Relaxed surfaces of Os4GaSi3 (P4/mmm)

Miller indices refer to the conventional cell with roughly a = 2.9 Å, c = 11.9 Å. A slab's termination, or an adsorbate's site, needn't be the most stable one. Unless it was free, the lattice is the bulk crystal's, which may come from another functional.

A (001) slab (2 Ga, 8 Os and 6 Si atoms), relaxed in PBEsol:
16
Lattice="4.1631 0 0 0 4.1631 0 0 0 26.2764" pbc="T T F"
Ga 2.082 0 7.39
Os 0 0 8.856
Os 2.082 2.082 8.856
Si 0 2.082 10.078
Si 2.082 0 10.208
Os 0 0 11.699
Os 2.082 2.082 11.699
Si 0 2.082 13.117
Si 2.082 0 13.159
Os 0 0 14.577
Os 2.082 2.082 14.577
Si 0 2.082 16.068
Si 2.082 0 16.198
Os 0 0 17.421
Os 2.082 2.082 17.421
Ga 0 2.082 18.886

A (001) slab (1 Ga, 4 Os and 3 Si atoms), relaxed in PBEsol with the first 4 atoms held:
8
Lattice="2.9437 0 0 0 2.9437 0 0 0 24.6708" pbc="T T F"
Si 1.472 1.472 10.164
Os 0 0 11.686
Si 1.472 1.472 13.138
Os 0 0 14.59
Ga 1.472 1.472 7.156
Os 0 0 8.81
Si 1.472 1.472 16.154
Os 0 0 17.389

A (110) slab (5 Ga, 20 Os and 15 Si atoms), relaxed in PBEsol:
40
Lattice="4.1631 0 0 0 11.8964 0 0 0 22.7062" pbc="T T F"
Ga 0 0 6.854
Si 0 2.952 7.14
Si 0 8.945 7.14
Os 2.082 1.569 7.247
Si 0 5.948 7.173
Os 2.082 10.328 7.247
Os 2.082 4.474 7.317
Os 2.082 7.422 7.317
Ga 2.082 0 9.23
Os 0 1.64 9.305
Si 2.082 2.976 9.257
Os 0 4.51 9.329
Si 2.082 5.948 9.266
Os 0 7.386 9.329
Si 2.082 8.92 9.257
Os 0 10.256 9.305
Ga 0 0 11.353
Os 2.082 1.585 11.353
Si 0 2.977 11.353
Os 2.082 4.484 11.353
Si 0 5.948 11.353
Os 2.082 7.412 11.353
Si 0 8.919 11.353
Os 2.082 10.311 11.353
Os 0 1.64 13.401
Si 2.082 2.976 13.449
Os 0 4.51 13.377
Si 2.082 5.948 13.44
Os 0 7.386 13.377
Si 2.082 8.92 13.449
Os 0 10.256 13.401
Ga 2.082 0 13.477
Os 2.082 4.474 15.389
Os 2.082 7.422 15.389
Os 2.082 1.569 15.459
Si 0 5.948 15.533
Os 2.082 10.328 15.459
Si 0 2.952 15.566
Si 0 8.945 15.566
Ga 0 0 15.852

A (104) slab (5 Ga, 20 Os and 15 Si atoms), relaxed in PBEsol:
40
Lattice="2.9437 0 0 0 16.7384 0 0 0 22.9156" pbc="T T F"
Ga 1.472 9.5 6.978
Si 1.472 13.715 7.239
Si 1.472 1.118 7.268
Si 1.472 5.282 7.254
Os 0 7.309 7.282
Os 0 3.164 7.4
Os 0 11.707 7.377
Os 0 15.779 7.407
Os 0 5.275 9.345
Ga 1.472 7.459 9.342
Si 1.472 11.616 9.32
Os 0 1.093 9.419
Si 1.472 3.236 9.369
Os 0 9.621 9.446
Os 0 13.71 9.425
Si 1.472 15.783 9.372
Os 0 3.159 11.383
Si 1.472 9.552 11.42
Os 0 15.773 11.447
Si 1.472 1.145 11.496
Ga 1.472 5.349 11.458
Os 0 7.539 11.532
Os 0 11.663 11.469
Si 1.472 13.718 11.458
Os 0 1.076 13.469
Si 1.472 7.462 13.547
Os 0 9.605 13.497
Si 1.472 11.653 13.544
Os 0 13.726 13.49
Ga 1.472 3.238 13.574
Os 0 5.423 13.571
Si 1.472 15.821 13.595
Os 0 7.534 15.516
Os 0 11.657 15.509
Os 0 15.73 15.538
Os 0 3.389 15.634
Si 1.472 9.58 15.648
Si 1.472 5.415 15.662
Si 1.472 13.721 15.677
Ga 1.472 1.197 15.937

A (103) slab (10 Ga, 40 Os and 30 Si atoms), relaxed in PBEsol:
80
Lattice="5.8875 0 0 0 14.8161 0 0 0 26.1983" pbc="T T F"
Si 1.472 3.539 7.384
Os 2.995 1.691 7.696
Os 5.836 1.691 7.696
Si 4.416 14.45 7.786
Si 1.472 14.577 7.781
Ga 1.472 10.367 8.042
Ga 4.416 10.428 8.054
Os 0.034 12.574 8.205
Os 2.91 12.574 8.205
Os 2.967 8.336 8.698
Os 5.864 8.336 8.698
Si 4.416 6.328 8.91
Si 1.472 6.392 8.958
Os 0.006 4.284 9.212
Os 2.938 4.284 9.212
Si 4.416 2.237 9.538
Si 1.472 2.078 9.568
Os 0 0.029 9.967
Os 2.944 0.029 9.967
Si 4.416 12.784 10.133
Si 1.472 12.799 10.161
Os -0.001 10.841 10.554
Os 2.944 10.841 10.554
Ga 1.472 8.711 10.738
Ga 4.416 8.707 10.749
Os 2.95 6.538 10.983
Os 5.882 6.538 10.983
Si 1.472 4.551 11.218
Si 4.416 4.563 11.296
Os 0.001 2.444 11.553
Os 2.942 2.444 11.553
Si 1.472 0.377 11.927
Si 4.416 0.387 11.918
Os 0.001 13.133 12.277
Os 2.943 13.133 12.277
Si 1.472 11.051 12.515
Si 4.416 11.06 12.511
Os 2.952 9.097 12.915
Os 5.879 9.097 12.915
Ga 1.472 6.922 13.089
Ga 4.416 6.918 13.109
Os 0.008 4.743 13.283
Os 2.935 4.743 13.283
Si 1.472 2.78 13.687
Si 4.416 2.789 13.683
Os 2.945 0.708 13.921
Os 5.887 0.708 13.921
Si 1.472 13.453 14.28
Si 4.416 13.463 14.271
Os 2.945 11.397 14.645
Os 5.886 11.397 14.645
Si 1.472 9.277 14.902
Si 4.416 9.29 14.98
Os 0.006 7.302 15.216
Os 2.938 7.302 15.216
Ga 1.472 5.134 15.449
Ga 4.416 5.129 15.46
Os 0.001 2.999 15.645
Os 2.943 2.999 15.645
Si 4.416 1.042 16.037
Si 1.472 1.056 16.065
Os 0 13.812 16.232
Os 2.944 13.812 16.232
Si 4.416 11.762 16.63
Si 1.472 11.603 16.661
Os 2.949 9.556 16.986
Os 5.882 9.556 16.986
Si 4.416 7.448 17.24
Si 1.472 7.513 17.288
Os 0.023 5.504 17.5
Os 2.921 5.504 17.5
Os 2.978 1.266 17.993
Os 5.853 1.266 17.993
Ga 1.472 3.412 18.145
Ga 4.416 3.473 18.156
Si 4.416 14.079 18.418
Si 1.472 14.206 18.413
Os 0.051 12.15 18.502
Os 2.893 12.15 18.502
Si 4.416 10.301 18.815
